Relaxed structures from a DFT study of the Σ25 (710)[001] symmetric tilt grain boundary in bcc Fe

They can include metastable forms and reference structures, such as a clean host or a free molecule. Learned potentials proposed many of the starting structures, and made any amorphous part.

One form of the boundary (Fe60, net moment 161.1 μB), relaxed in r2SCAN:
60
Lattice="2.8665 0 0 -1.4332 10.1346 0 0 0 24.7857" pbc="T T T"
Fe 1.433 6.151 0.326
Fe 1.433 3.188 0.777
Fe 1.433 0.342 1.227
Fe 0 7.805 1.611
Fe 0 4.913 1.87
Fe 0 1.851 2.454
Fe 1.433 9.409 3.032
Fe 1.433 6.549 3.124
Fe 1.433 3.538 3.364
Fe 1.433 0.893 4.541
Fe 0 5.173 4.541
Fe 0 8.039 4.541
Fe 1.433 3.538 5.717
Fe 1.433 6.549 5.957
Fe 1.433 9.409 6.049
Fe 0 1.851 6.627
Fe 0 4.913 7.211
Fe 0 7.805 7.47
Fe 1.433 0.342 7.854
Fe 1.433 3.188 8.304
Fe 1.433 6.151 8.755
Fe 1.433 8.931 9.126
Fe 0 1.58 9.484
Fe 0 4.454 9.92
Fe 0 7.334 10.37
Fe 1.433 0 10.737
Fe 1.433 2.8 11.103
Fe 1.433 5.68 11.554
Fe 1.433 8.554 11.99
Fe 0 1.204 12.348
Fe 0 3.983 12.718
Fe 0 6.947 13.17
Fe 0 9.792 13.62
Fe 1.433 2.329 14.004
Fe 1.433 5.221 14.263
Fe 1.433 8.284 14.847
Fe 0 0.726 15.425
Fe 0 3.585 15.517
Fe 0 6.596 15.757
Fe 1.433 2.095 16.933
Fe 1.433 4.962 16.933
Fe 0 9.242 16.933
Fe 0 6.596 18.11
Fe 0 3.585 18.349
Fe 0 0.726 18.441
Fe 1.433 8.284 19.02
Fe 1.433 5.221 19.604
Fe 1.433 2.329 19.863
Fe 0 9.792 20.247
Fe 0 6.947 20.697
Fe 0 3.983 21.148
Fe 0 1.204 21.519
Fe 1.433 8.554 21.877
Fe 1.433 5.68 22.313
Fe 1.433 2.8 22.763
Fe 1.433 0 23.13
Fe 0 7.334 23.496
Fe 0 4.454 23.947
Fe 0 1.58 24.383
Fe 1.433 8.931 24.741

The cleaved cell (Fe60, net moment 163.3 μB), relaxed in r2SCAN:
60
Lattice="2.8665 0 0 -1.4332 10.1346 0 0 0 37.7857" pbc="T T F"
Fe 1.436 3.744 6.932
Fe 1.436 6.533 7.318
Fe 1.436 9.347 7.669
Fe 0.002 1.992 7.968
Fe 0.002 4.871 8.465
Fe 0.002 7.704 8.853
Fe 1.436 0.388 9.218
Fe 1.436 3.219 9.648
Fe 1.436 6.084 10.103
Fe 1.436 8.909 10.476
Fe 0.002 1.595 10.843
Fe 0.002 4.44 11.282
Fe 0.002 7.308 11.717
Fe 0.002 10.131 12.086
Fe 1.436 2.794 12.47
Fe 1.436 5.664 12.91
Fe 1.436 8.544 13.329
Fe 0.002 1.194 13.702
Fe 0.002 3.976 14.082
Fe 0.002 6.944 14.519
Fe 0.002 9.781 14.964
Fe 1.436 2.318 15.356
Fe 1.436 5.218 15.613
Fe 1.436 8.283 16.201
Fe 0.002 0.72 16.777
Fe 0.002 3.581 16.868
Fe 0.002 6.588 17.1
Fe 1.436 2.091 18.286
Fe 1.436 4.961 18.284
Fe 0.002 9.24 18.289
Fe 0.002 6.604 19.454
Fe 0.002 3.587 19.697
Fe 0.002 0.721 19.798
Fe 1.436 8.282 20.383
Fe 1.436 5.231 20.95
Fe 1.436 2.329 21.209
Fe 0.002 9.788 21.608
Fe 0.002 6.948 22.055
Fe 0.002 3.988 22.485
Fe 0.002 1.204 22.867
Fe 1.436 8.547 23.247
Fe 1.436 5.674 23.662
Fe 1.436 2.812 24.092
Fe 1.436 0.003 24.483
Fe 0.002 7.302 24.866
Fe 0.002 4.446 25.292
Fe 0.002 1.616 25.708
Fe 1.436 8.922 26.088
Fe 1.436 6.077 26.491
Fe 1.436 3.231 26.925
Fe 1.436 0.396 27.318
Fe 0.002 7.706 27.695
Fe 0.002 4.849 28.126
Fe 0.002 2.021 28.557
Fe 1.436 9.33 28.944
Fe 1.436 6.492 29.325
Fe 1.436 3.619 29.808
Fe 1.436 0.849 30.113
Fe 0.002 8.154 30.473
Fe 0.002 5.36 30.853

The cleaved cell (Fe60, net moment 163.4 μB), relaxed in r2SCAN:
60
Lattice="2.8665 0 0 -1.4332 10.1346 0 0 0 37.7857" pbc="T T F"
Fe 1.412 6.477 6.723
Fe -0.022 2.144 7.501
Fe -0.022 4.878 7.842
Fe -0.022 7.772 8.211
Fe 1.412 0.359 8.524
Fe 1.412 3.242 9.05
Fe 1.412 6.114 9.476
Fe 1.412 8.944 9.841
Fe -0.022 1.586 10.216
Fe -0.022 4.466 10.674
Fe -0.022 7.325 11.087
Fe 1.412 0.008 11.466
Fe 1.412 2.811 11.847
Fe 1.412 5.691 12.293
Fe 1.412 8.556 12.707
Fe -0.022 1.205 13.076
Fe -0.022 3.99 13.458
Fe -0.022 6.96 13.905
Fe -0.022 9.797 14.349
Fe 1.412 2.33 14.738
Fe 1.412 5.229 14.996
Fe 1.412 8.294 15.58
Fe -0.022 0.734 16.16
Fe -0.022 3.594 16.25
Fe -0.022 6.604 16.485
Fe 1.412 2.104 17.668
Fe 1.412 4.975 17.668
Fe -0.022 9.254 17.667
Fe -0.022 6.618 18.841
Fe -0.022 3.596 19.083
Fe -0.022 0.734 19.183
Fe 1.412 8.302 19.761
Fe 1.412 5.244 20.334
Fe 1.412 2.338 20.6
Fe -0.022 9.803 21.003
Fe -0.022 6.967 21.437
Fe -0.022 4.003 21.868
Fe -0.022 1.216 22.263
Fe 1.412 8.56 22.639
Fe 1.412 5.692 23.044
Fe 1.412 2.824 23.481
Fe 1.412 0.012 23.882
Fe -0.022 7.323 24.253
Fe -0.022 4.471 24.668
Fe -0.022 1.621 25.105
Fe 1.412 8.922 25.498
Fe 1.412 6.099 25.874
Fe 1.412 3.261 26.29
Fe 1.412 0.405 26.72
Fe -0.022 7.701 27.117
Fe -0.022 4.877 27.502
Fe -0.022 2.045 27.906
Fe 1.412 9.312 28.341
Fe 1.412 6.493 28.747
Fe 1.412 3.676 29.137
Fe 1.412 0.828 29.538
Fe -0.022 8.083 30.013
Fe -0.022 5.321 30.309
Fe -0.022 2.498 30.67
Fe 1.412 9.824 31.063
